Relaxed structures from a DFT study of the Al vacancy at the threading edge (a-type) dislocation in AlN (P63mc)

They can include metastable forms and reference structures, such as a clean host or a free molecule. Learned potentials proposed many of the starting structures, and made any amorphous part.

The defect in the dipole's cell (Al339N340, charge +2, net moment 1 μB), relaxed in r2SCAN:
679
Lattice="26.4386 0 -0.0002 1.6211 26.9622 -0.0001 0 0 9.9566" pbc="T T T"
Al 17.862 13.855 0.009
Al 14.935 14.068 0.004
Al 19.496 16.537 0.033
Al 16.532 16.745 0.024
Al 13.544 16.906 0.004
Al 18.369 19.4 0.019
Al 15.221 19.553 0.005
Al 20.343 21.95 0.012
Al 17.015 22.137 0.01
N 9.002 9.067 1.817
N 26.598 13.75 1.85
N 22.24 16.156 1.805
N 25.055 16.355 1.795
N 21.828 19.29 1.809
N 26.14 19.299 1.804
N 18.883 0.221 1.904
N 22.155 0.171 1.9
N 25.441 0.23 1.897
N 2.327 0.379 1.895
N 15.581 0.372 1.905
N 5.66 0.555 1.897
N 8.964 0.642 1.901
N 12.263 0.558 1.903
N 20.544 2.831 1.895
N 23.785 2.825 1.893
N 0.614 2.905 1.892
N 17.293 2.922 1.899
N 3.928 3.067 1.894
N 13.998 3.089 1.901
N 7.291 3.28 1.899
N 10.645 3.297 1.902
N 18.99 5.529 1.894
N 22.176 5.472 1.889
N 25.369 5.5 1.887
N 2.153 5.618 1.89
N 15.782 5.664 1.9
N 5.441 5.835 1.899
N 12.502 5.883 1.907
N 8.99 6.249 1.928
N 20.661 8.181 1.884
N 23.73 8.157 1.877
N 26.788 8.246 1.874
N 17.621 8.309 1.888
N 3.349 8.44 1.871
N 14.643 8.509 1.885
N 6.23 8.73 1.851
N 11.78 8.786 1.856
N 22.209 10.848 1.873
N 25.198 10.895 1.863
N 19.234 10.967 1.884
N 1.702 11.099 1.864
N 16.306 11.192 1.891
N 4.606 11.361 1.862
N 13.402 11.424 1.878
N 7.501 11.623 1.852
N 10.499 11.644 1.857
N 23.693 13.523 1.856
N 20.757 13.586 1.873
N 17.87 13.875 1.904
N 3.064 14.018 1.862
N 14.951 14.095 1.894
N 5.996 14.238 1.863
N 9 14.323 1.867
N 12.008 14.272 1.877
N 19.456 16.53 1.934
N 1.493 16.674 1.859
N 16.528 16.771 1.916
N 4.451 16.873 1.866
N 13.547 16.924 1.892
N 7.471 16.982 1.872
N 10.519 16.998 1.88
N 18.278 19.41 1.907
N 2.749 19.484 1.861
N 5.85 19.608 1.875
N 12.093 19.646 1.89
N 15.188 19.562 1.897
N 8.974 19.665 1.883
N 23.805 21.815 1.901
N 20.367 21.884 1.946
N 27.222 21.988 1.901
N 17.024 22.11 1.921
N 4.095 22.166 1.888
N 7.342 22.277 1.89
N 10.561 22.307 1.895
N 13.775 22.253 1.904
N 22.121 24.48 1.913
N 25.438 24.511 1.904
N 18.796 24.622 1.914
N 2.34 24.668 1.897
N 5.662 24.834 1.894
N 15.482 24.811 1.907
N 8.945 24.935 1.897
N 12.206 24.929 1.901
Al 26.598 15.526 2.449
Al 24.911 18.095 2.375
Al 1.315 18.468 2.441
N 23.313 19.081 2.423
Al 25.615 21.042 2.439
Al 18.902 2.034 2.477
Al 22.163 1.983 2.474
Al 25.434 2.037 2.473
Al 2.301 2.18 2.472
Al 15.614 2.182 2.478
Al 5.639 2.363 2.473
Al 12.29 2.373 2.477
Al 8.969 2.463 2.475
Al 20.57 4.63 2.476
Al 23.778 4.622 2.474
Al 0.566 4.701 2.473
Al 17.356 4.722 2.479
Al 3.836 4.859 2.475
Al 14.099 4.888 2.481
Al 7.183 5.073 2.499
Al 10.742 5.1 2.495
Al 19.1 7.322 2.483
Al 22.19 7.263 2.477
Al 25.289 7.292 2.474
Al 1.922 7.408 2.474
Al 16.052 7.457 2.486
Al 4.921 7.604 2.477
Al 13.077 7.651 2.485
Al 7.758 7.916 2.482
Al 10.27 7.954 2.491
Al 23.719 9.936 2.474
Al 20.69 9.961 2.483
Al 26.731 10.032 2.469
Al 17.701 10.098 2.488
Al 3.244 10.237 2.466
Al 14.767 10.307 2.484
Al 6.144 10.51 2.465
Al 11.872 10.56 2.475
Al 9.005 10.768 2.467
Al 22.213 12.603 2.481
Al 19.236 12.733 2.495
Al 25.211 12.661 2.463
Al 1.698 12.889 2.459
Al 16.329 12.985 2.494
Al 4.602 13.15 2.463
Al 13.416 13.209 2.484
Al 7.519 13.375 2.47
Al 10.489 13.394 2.476
Al 20.75 15.302 2.504
Al 23.716 15.256 2.454
Al 17.878 15.646 2.523
Al 3.045 15.81 2.46
Al 14.97 15.885 2.497
Al 5.993 16.012 2.468
Al 12.006 16.046 2.483
Al 8.997 16.093 2.474
Al 16.622 18.567 2.498
Al 4.345 18.657 2.458
Al 13.602 18.709 2.486
Al 7.429 18.764 2.468
Al 10.524 18.779 2.476
Al 22.076 21.038 2.502
Al 18.599 21.195 2.502
Al 2.512 21.26 2.459
Al 15.341 21.349 2.489
Al 5.754 21.393 2.466
Al 12.145 21.435 2.48
Al 8.957 21.451 2.473
Al 23.796 23.646 2.462
Al 20.423 23.732 2.474
Al 27.152 23.792 2.466
Al 17.088 23.919 2.484
Al 4.043 23.959 2.468
Al 7.324 24.071 2.471
Al 10.57 24.103 2.476
Al 13.811 24.051 2.481
Al 22.132 26.314 2.477
Al 25.431 26.333 2.472
Al 18.823 26.443 2.479
Al 2.318 26.471 2.471
Al 5.648 26.635 2.471
Al 15.505 26.621 2.479
Al 8.947 26.741 2.473
Al 12.216 26.737 2.476
Al 19.425 18.228 2.613
Al 22.156 17.691 2.67
N 25.008 18.053 4.235
N 7.726 7.832 4.338
N 10.301 7.855 4.342
N 6.149 10.484 4.348
N 9.009 10.738 4.326
N 25.213 12.661 4.344
N 1.712 12.869 4.347
N 7.529 13.356 4.347
N 23.688 15.279 4.325
N 26.609 15.5 4.328
N 3.057 15.791 4.349
N 1.351 18.456 4.341
N 18.902 2.05 4.388
N 22.162 1.997 4.385
N 25.433 2.057 4.383
N 2.301 2.208 4.383
N 15.613 2.203 4.39
N 5.644 2.391 4.388
N 12.287 2.396 4.393
N 8.97 2.486 4.391
N 20.572 4.643 4.38
N 23.777 4.637 4.377
N 0.561 4.719 4.377
N 17.362 4.735 4.384
N 3.831 4.881 4.381
N 14.107 4.905 4.389
N 7.206 5.11 4.39
N 10.734 5.127 4.394
N 19.106 7.323 4.374
N 22.189 7.269 4.37
N 25.283 7.297 4.365
N 1.908 7.404 4.362
N 16.07 7.447 4.374
N 4.891 7.581 4.356
N 13.112 7.623 4.366
N 23.717 9.94 4.36
N 20.686 9.963 4.37
N 26.734 10.026 4.355
N 17.696 10.088 4.377
N 3.25 10.218 4.355
N 14.766 10.289 4.374
N 11.872 10.531 4.356
N 22.202 12.615 4.362
N 19.221 12.732 4.381
N 16.321 12.972 4.385
N 4.616 13.13 4.352
N 13.408 13.19 4.372
N 10.486 13.376 4.354
N 20.723 15.33 4.378
N 17.885 15.656 4.407
N 14.967 15.87 4.389
N 6.002 16 4.355
N 12.003 16.035 4.372
N 9 16.085 4.361
N 19.505 18.327 4.434
N 16.625 18.555 4.399
N 4.357 18.654 4.359
N 13.602 18.704 4.387
N 7.433 18.765 4.367
N 10.526 18.78 4.376
N 22.025 20.808 4.45
N 25.572 21.006 4.393
N 18.597 21.177 4.429
N 2.499 21.271 4.381
N 15.352 21.35 4.404
N 5.749 21.407 4.378
N 12.151 21.443 4.389
N 8.959 21.464 4.381
N 23.778 23.624 4.402
N 20.425 23.736 4.395
N 27.143 23.808 4.384
N 17.091 23.937 4.399
N 4.041 23.985 4.382
N 7.326 24.093 4.383
N 10.573 24.121 4.387
N 13.815 24.068 4.393
N 22.131 26.321 4.395
N 25.427 26.343 4.39
N 2.317 26.498 4.384
N 18.822 26.462 4.393
N 15.504 26.644 4.393
N 5.65 26.664 4.385
N 8.95 26.764 4.387
N 12.217 26.758 4.39
N 22.098 17.827 4.453
Al 23.478 19.043 4.485
Al 5.433 5.843 4.935
Al 12.515 5.889 4.939
Al 8.995 6.303 4.859
Al 6.236 8.694 4.948
Al 9.004 9.006 4.937
Al 26.627 13.716 4.945
Al 3.089 13.988 4.949
Al 25.086 16.332 4.919
Al 1.521 16.648 4.935
Al 22.158 0.203 4.965
Al 18.879 0.255 4.968
Al 25.45 0.265 4.962
Al 2.336 0.417 4.96
Al 15.571 0.41 4.967
Al 5.665 0.586 4.96
Al 12.255 0.588 4.964
Al 8.963 0.667 4.961
Al 0.618 2.934 4.958
Al 17.291 2.947 4.964
Al 20.545 2.855 4.963
Al 23.788 2.85 4.961
Al 3.931 3.097 4.956
Al 13.995 3.116 4.961
Al 7.292 3.311 4.951
Al 10.643 3.323 4.953
Al 18.994 5.538 4.962
Al 22.178 5.484 4.961
Al 25.368 5.514 4.956
Al 2.146 5.63 4.951
Al 15.791 5.671 4.959
Al 20.661 8.176 4.967
Al 23.731 8.155 4.961
Al 26.789 8.239 4.957
Al 17.622 8.295 4.971
Al 3.347 8.422 4.956
Al 14.647 8.486 4.969
Al 11.774 8.744 4.956
Al 22.209 10.837 4.969
Al 19.222 10.944 4.98
Al 25.208 10.882 4.957
Al 1.72 11.073 4.952
Al 16.29 11.162 4.977
Al 4.624 11.332 4.952
Al 13.386 11.393 4.969
Al 7.516 11.59 4.954
Al 10.488 11.611 4.96
Al 23.703 13.515 4.953
Al 20.739 13.565 4.992
Al 17.842 13.839 4.993
Al 14.924 14.064 4.982
Al 6.015 14.214 4.956
Al 11.989 14.249 4.971
Al 9 14.305 4.961
Al 22.23 16.123 5.037
Al 19.413 16.495 5.032
Al 16.487 16.744 5.002
Al 4.469 16.858 4.954
Al 13.525 16.906 4.982
Al 7.477 16.974 4.961
Al 10.511 16.989 4.969
Al 26.212 19.253 4.961
Al 18.151 19.419 5.048
Al 2.783 19.481 4.959
Al 5.863 19.613 4.961
Al 12.081 19.65 4.977
Al 15.154 19.558 4.996
Al 8.974 19.67 4.967
Al 23.853 21.84 5.027
Al 20.285 21.971 4.995
Al 27.253 22.025 4.961
Al 4.107 22.196 4.962
Al 16.99 22.157 4.991
Al 7.346 22.298 4.964
Al 10.557 22.326 4.969
Al 13.761 22.275 4.978
Al 22.119 24.518 4.973
Al 25.448 24.544 4.966
Al 2.353 24.707 4.962
Al 18.778 24.672 4.975
Al 15.467 24.848 4.974
Al 5.67 24.867 4.962
Al 8.946 24.961 4.964
Al 12.199 24.955 4.968
Al 21.036 19.158 5.09
N 23.682 18.906 6.376
N 3.349 8.439 6.85
N 6.231 8.729 6.829
N 11.78 8.786 6.835
N 9.002 9.067 6.795
N 25.198 10.899 6.841
N 1.704 11.096 6.843
N 4.608 11.358 6.841
N 7.502 11.622 6.83
N 10.499 11.644 6.835
N 23.698 13.544 6.823
N 26.607 13.743 6.831
N 3.069 14.014 6.841
N 5.999 14.236 6.841
N 9.001 14.323 6.845
N 25.093 16.359 6.796
N 1.519 16.672 6.829
N 4.464 16.873 6.843
N 18.883 0.221 6.882
N 22.154 0.17 6.878
N 25.438 0.226 6.875
N 2.328 0.38 6.873
N 15.578 0.377 6.882
N 5.661 0.556 6.876
N 8.964 0.643 6.88
N 12.261 0.56 6.882
N 20.544 2.832 6.874
N 23.785 2.825 6.871
N 0.613 2.905 6.871
N 17.293 2.923 6.877
N 3.928 3.067 6.872
N 13.998 3.091 6.879
N 7.291 3.281 6.877
N 10.645 3.298 6.881
N 18.99 5.531 6.872
N 22.176 5.474 6.867
N 25.368 5.501 6.865
N 2.152 5.617 6.869
N 15.782 5.665 6.879
N 5.441 5.834 6.878
N 12.501 5.884 6.886
N 8.989 6.248 6.907
N 20.662 8.187 6.863
N 23.73 8.161 6.856
N 26.788 8.247 6.852
N 17.623 8.313 6.868
N 14.644 8.51 6.863
N 22.21 10.861 6.852
N 19.237 10.981 6.868
N 16.307 11.196 6.87
N 13.402 11.423 6.856
N 20.763 13.629 6.869
N 17.87 13.888 6.886
N 14.948 14.094 6.872
N 12.007 14.271 6.855
N 22.263 16.214 6.873
N 19.445 16.573 6.917
N 16.516 16.77 6.892
N 13.545 16.921 6.871
N 7.476 16.983 6.85
N 10.52 16.998 6.859
N 26.3 19.315 6.854
N 18.228 19.407 6.936
N 2.802 19.487 6.855
N 5.868 19.61 6.858
N 12.095 19.645 6.873
N 15.188 19.554 6.892
N 8.98 19.665 6.863
N 23.778 21.747 6.915
N 20.3 21.95 6.887
N 27.241 22.004 6.865
N 17.007 22.122 6.895
N 4.103 22.172 6.867
N 7.345 22.279 6.869
N 10.561 22.308 6.874
N 13.773 22.253 6.883
N 22.117 24.476 6.891
N 25.428 24.494 6.882
N 18.786 24.638 6.888
N 2.342 24.671 6.874
N 5.663 24.836 6.873
N 15.478 24.816 6.885
N 8.946 24.936 6.875
N 12.205 24.93 6.88
N 21.135 19.25 6.956
Al 22.405 17.977 7.314
Al 25.032 18.12 7.349
Al 26.73 10.033 7.446
Al 3.245 10.235 7.445
Al 6.145 10.509 7.443
Al 9.006 10.767 7.445
Al 25.209 12.666 7.439
Al 1.703 12.884 7.438
Al 4.605 13.147 7.441
Al 7.521 13.373 7.448
Al 23.731 15.275 7.444
Al 26.624 15.518 7.416
Al 3.059 15.806 7.436
Al 6 16.01 7.446
Al 1.39 18.455 7.447
Al 4.373 18.654 7.446
Al 21.895 20.999 7.435
Al 25.668 21.04 7.431
Al 2.523 21.261 7.437
Al 5.758 21.394 7.446
Al 27.156 23.796 7.45
Al 4.045 23.962 7.448
Al 5.648 26.636 7.45
Al 18.902 2.035 7.456
Al 22.163 1.982 7.453
Al 25.432 2.035 7.451
Al 2.301 2.18 7.451
Al 15.612 2.185 7.457
Al 5.638 2.364 7.452
Al 12.289 2.375 7.456
Al 8.969 2.464 7.453
Al 20.57 4.631 7.455
Al 23.778 4.623 7.452
Al 0.565 4.701 7.451
Al 17.357 4.724 7.457
Al 3.835 4.859 7.453
Al 14.099 4.889 7.459
Al 7.183 5.073 7.477
Al 10.742 5.101 7.474
Al 19.102 7.325 7.461
Al 22.19 7.265 7.456
Al 25.288 7.293 7.452
Al 1.921 7.408 7.453
Al 16.054 7.459 7.465
Al 4.922 7.604 7.455
Al 13.077 7.652 7.464
Al 7.759 7.915 7.461
Al 10.271 7.954 7.469
Al 23.718 9.941 7.451
Al 20.693 9.969 7.462
Al 17.704 10.106 7.468
Al 14.769 10.309 7.463
Al 11.873 10.559 7.453
Al 22.217 12.624 7.455
Al 19.245 12.758 7.476
Al 16.334 12.993 7.473
Al 13.417 13.209 7.462
Al 10.49 13.393 7.455
Al 20.763 15.382 7.493
Al 17.9 15.681 7.495
Al 14.973 15.884 7.475
Al 12.007 16.044 7.462
Al 9 16.092 7.453
Al 16.645 18.556 7.501
Al 13.606 18.705 7.47
Al 7.438 18.763 7.45
Al 10.528 18.778 7.457
Al 18.573 21.199 7.482
Al 15.339 21.346 7.47
Al 12.145 21.434 7.46
Al 8.959 21.452 7.452
Al 23.779 23.629 7.465
Al 20.405 23.756 7.468
Al 17.083 23.925 7.467
Al 7.325 24.072 7.451
Al 10.57 24.104 7.455
Al 13.811 24.052 7.461
Al 22.133 26.314 7.456
Al 25.426 26.326 7.452
Al 2.318 26.473 7.45
Al 18.818 26.452 7.459
Al 15.503 26.624 7.458
Al 8.947 26.741 7.452
Al 12.216 26.738 7.455
Al 19.624 18.356 7.563
N 22.94 17.981 9.194
N 24.56 18.047 9.22
N 22.189 7.27 9.348
N 25.283 7.296 9.343
N 1.909 7.403 9.34
N 4.892 7.581 9.335
N 13.114 7.625 9.344
N 7.726 7.833 9.316
N 10.302 7.856 9.32
N 23.718 9.938 9.338
N 20.687 9.965 9.348
N 26.737 10.023 9.332
N 3.25 10.22 9.333
N 6.149 10.485 9.326
N 11.874 10.533 9.335
N 9.009 10.74 9.304
N 22.21 12.612 9.336
N 25.219 12.649 9.321
N 1.71 12.873 9.326
N 4.614 13.133 9.331
N 7.529 13.358 9.326
N 10.489 13.378 9.332
N 23.729 15.221 9.303
N 26.602 15.513 9.299
N 3.039 15.8 9.33
N 5.994 16.003 9.335
N 9.001 16.087 9.341
N 1.172 18.438 9.34
N 4.301 18.652 9.347
N 7.419 18.765 9.349
N 22.163 1.998 9.363
N 18.901 2.051 9.366
N 25.433 2.057 9.36
N 2.302 2.207 9.361
N 15.613 2.204 9.369
N 5.644 2.39 9.367
N 12.288 2.396 9.372
N 8.97 2.485 9.37
N 20.571 4.644 9.358
N 23.777 4.638 9.355
N 0.562 4.719 9.355
N 17.361 4.736 9.362
N 3.832 4.881 9.359
N 14.107 4.906 9.367
N 7.206 5.11 9.369
N 10.734 5.127 9.373
N 19.107 7.325 9.352
N 16.072 7.45 9.353
N 17.703 10.099 9.355
N 14.771 10.293 9.353
N 19.247 12.762 9.359
N 16.338 12.984 9.365
N 13.417 13.194 9.352
N 20.812 15.409 9.36
N 17.949 15.684 9.391
N 14.998 15.877 9.371
N 12.015 16.038 9.352
N 16.753 18.552 9.403
N 13.643 18.703 9.37
N 10.535 18.78 9.356
N 21.988 21.019 9.351
N 25.581 21.061 9.352
N 18.63 21.19 9.403
N 2.48 21.265 9.356
N 15.368 21.347 9.382
N 5.742 21.403 9.356
N 12.158 21.441 9.368
N 8.958 21.462 9.359
N 23.78 23.644 9.377
N 20.417 23.749 9.39
N 27.145 23.808 9.367
N 17.095 23.93 9.382
N 4.037 23.979 9.362
N 7.325 24.09 9.362
N 10.574 24.118 9.365
N 13.818 24.063 9.372
N 22.131 26.326 9.372
N 25.428 26.345 9.367
N 2.318 26.497 9.363
N 18.819 26.464 9.375
N 15.505 26.641 9.373
N 5.65 26.662 9.364
N 8.95 26.762 9.366
N 12.218 26.756 9.369
N 19.915 18.357 9.47
Al 8.995 6.303 9.838
Al 22.159 0.203 9.943
Al 18.878 0.256 9.945
Al 25.45 0.265 9.939
Al 2.336 0.415 9.939
Al 15.571 0.409 9.946
Al 5.665 0.585 9.938
Al 12.255 0.586 9.943
Al 8.963 0.666 9.939
Al 0.618 2.934 9.936
Al 17.291 2.948 9.942
Al 20.545 2.855 9.942
Al 23.789 2.85 9.939
Al 3.931 3.096 9.934
Al 13.995 3.117 9.939
Al 7.292 3.311 9.929
Al 10.643 3.323 9.932
Al 18.994 5.54 9.94
Al 22.177 5.484 9.939
Al 25.368 5.513 9.934
Al 2.147 5.63 9.929
Al 15.792 5.673 9.936
Al 5.433 5.843 9.914
Al 12.515 5.89 9.917
Al 20.661 8.178 9.945
Al 23.731 8.154 9.939
Al 26.79 8.237 9.935
Al 17.624 8.301 9.948
Al 3.347 8.423 9.934
Al 14.649 8.488 9.947
Al 6.236 8.695 9.927
Al 11.775 8.745 9.934
Al 9.005 9.006 9.916
Al 22.209 10.836 9.945
Al 25.211 10.875 9.935
Al 1.72 11.075 9.931
Al 4.624 11.334 9.931
Al 13.388 11.395 9.948
Al 7.516 11.591 9.933
Al 10.489 11.612 9.939
Al 23.709 13.49 9.941
Al 26.622 13.716 9.921
Al 3.086 13.992 9.928
Al 6.014 14.215 9.935
Al 11.994 14.25 9.949
Al 9.002 14.306 9.939
Al 22.353 16.232 9.901
Al 25.07 16.299 9.893
Al 1.496 16.644 9.93
Al 4.456 16.856 9.937
Al 7.473 16.973 9.941
Al 10.516 16.989 9.948
Al 21.674 19.236 9.867
Al 25.963 19.293 9.902
Al 2.693 19.473 9.933
Al 5.836 19.609 9.939
Al 8.972 19.668 9.944
Al 23.797 21.814 9.924
Al 27.231 22.015 9.942
Al 4.096 22.185 9.939
Al 7.342 22.294 9.942
Al 10.559 22.322 9.947
Al 22.12 24.521 9.948
Al 25.444 24.542 9.941
Al 2.35 24.704 9.941
Al 5.668 24.863 9.94
Al 8.946 24.958 9.942
Al 12.201 24.952 9.946
Al 19.231 10.961 9.953
Al 16.295 11.169 9.954
Al 20.775 13.605 9.953
Al 12.1 19.646 9.953
Al 13.772 22.268 9.955
Al 18.782 24.668 9.955
Al 15.472 24.842 9.952
